Relaxed structures from a DFT study of Pd on Pt's site in Pt (Fm-3m)

They can include metastable forms and reference structures, such as a clean host or a free molecule. Learned potentials proposed many of the starting structures, and made any amorphous part.

A periodic cell (PdPt107, net moment 29.1 μB), relaxed in r2SCAN:
108
Lattice="0 0 11.821 11.821 0 0 0 11.821 0" pbc="T T T"
Pt 3.947 0 0
Pd 7.881 0 0
Pt 11.815 0 0
Pt 1.97 1.969 0
Pt 5.912 1.969 0
Pt 9.849 1.969 0
Pt 0.005 3.946 0
Pt 3.935 3.946 0
Pt 7.881 3.934 0
Pt 1.97 5.91 0
Pt 5.912 5.91 0
Pt 9.85 5.91 0
Pt 0.005 7.875 0
Pt 3.935 7.875 0
Pt 7.881 7.887 0
Pt 1.97 9.852 0
Pt 5.912 9.852 0
Pt 9.849 9.852 0
Pt 1.97 0 1.969
Pt 5.912 0 1.969
Pt 9.849 0 1.969
Pt 3.943 1.968 1.968
Pt 7.881 1.969 1.969
Pt 11.818 1.968 1.968
Pt 1.97 3.939 1.972
Pt 5.913 3.938 1.968
Pt 9.849 3.938 1.968
Pt 3.942 5.91 1.972
Pt 7.881 5.91 1.969
Pt 11.82 5.91 1.972
Pt 1.97 7.882 1.972
Pt 5.913 7.883 1.968
Pt 9.849 7.883 1.968
Pt 3.943 9.853 1.968
Pt 7.881 9.852 1.969
Pt 11.818 9.853 1.968
Pt 0.005 0 3.946
Pt 3.935 0 3.946
Pt 7.881 0 3.934
Pt 1.97 1.972 3.939
Pt 5.913 1.968 3.938
Pt 9.849 1.968 3.938
Pt 3.942 3.939 3.939
Pt 7.881 3.946 3.946
Pt 11.819 3.939 3.939
Pt 1.97 5.91 3.941
Pt 5.909 5.91 3.939
Pt 9.853 5.91 3.939
Pt 3.942 7.882 3.939
Pt 7.881 7.875 3.946
Pt 11.819 7.882 3.939
Pt 1.97 9.849 3.939
Pt 5.913 9.853 3.938
Pt 9.849 9.853 3.938
Pt 1.97 0 5.91
Pt 5.912 0 5.91
Pt 9.85 0 5.91
Pt 3.942 1.972 5.91
Pt 7.881 1.969 5.91
Pt 11.82 1.972 5.91
Pt 1.97 3.941 5.91
Pt 5.909 3.939 5.91
Pt 9.853 3.939 5.91
Pt 0 5.91 5.91
Pt 3.94 5.91 5.91
Pt 7.881 5.91 5.91
Pt 1.97 7.88 5.91
Pt 5.909 7.882 5.91
Pt 9.853 7.882 5.91
Pt 3.942 9.849 5.91
Pt 11.82 9.849 5.91
Pt 7.881 9.852 5.91
Pt 0.005 0 7.875
Pt 3.935 0 7.875
Pt 7.881 0 7.887
Pt 1.97 1.972 7.882
Pt 5.913 1.968 7.883
Pt 9.849 1.968 7.883
Pt 3.942 3.939 7.882
Pt 7.881 3.946 7.875
Pt 11.819 3.939 7.882
Pt 1.97 5.91 7.88
Pt 5.909 5.91 7.882
Pt 9.853 5.91 7.882
Pt 3.942 7.882 7.882
Pt 7.881 7.875 7.875
Pt 11.819 7.882 7.882
Pt 1.97 9.849 7.882
Pt 5.913 9.853 7.883
Pt 9.849 9.853 7.883
Pt 1.97 3.939 9.849
Pt 3.942 5.91 9.849
Pt 11.82 5.91 9.849
Pt 1.97 7.882 9.849
Pt 1.97 0 9.852
Pt 5.912 0 9.852
Pt 9.849 0 9.852
Pt 3.943 1.968 9.853
Pt 7.881 1.969 9.852
Pt 11.818 1.968 9.853
Pt 5.913 3.938 9.853
Pt 9.849 3.938 9.853
Pt 7.881 5.91 9.852
Pt 5.913 7.883 9.853
Pt 9.849 7.883 9.853
Pt 3.943 9.853 9.853
Pt 7.881 9.852 9.852
Pt 11.818 9.853 9.853
